Relaxed point defects in Co2FeSi (Fm-3m)

Each is one defect in a periodic cell, named by the atoms that it adds and removes. Nearby atoms may have rearranged, and its site needn't be the most stable one. Unless it was free, the lattice is the bulk crystal's, which may come from another functional.

One interstitial H atom (Co8Fe4HSi4, net moment 24.5 μB), relaxed in r2SCAN with the lattice free:
17
Lattice="0 -0.0177 -5.6718 5.6141 0 0 0 -5.6382 -0.018" pbc="T T T"
Fe 0.003 -2.843 -5.679
Si 2.81 -2.819 -5.664
Si 0.003 -0.027 -5.671
Fe 2.81 -0.074 -5.596
Co 1.41 -4.25 -4.265
Co 4.211 -4.25 -4.265
Co 1.382 -1.452 -4.262
Co 4.238 -1.452 -4.262
Si 2.81 -0.089 -2.971
Fe 2.81 -2.818 -2.854
Si 0.003 -2.839 -2.846
Fe 0.003 -0.02 -2.833
H 2.81 -4.891 -1.447
Co 1.369 -4.218 -1.423
Co 4.252 -4.218 -1.423
Co 1.41 -1.421 -1.424
Co 4.211 -1.421 -1.424
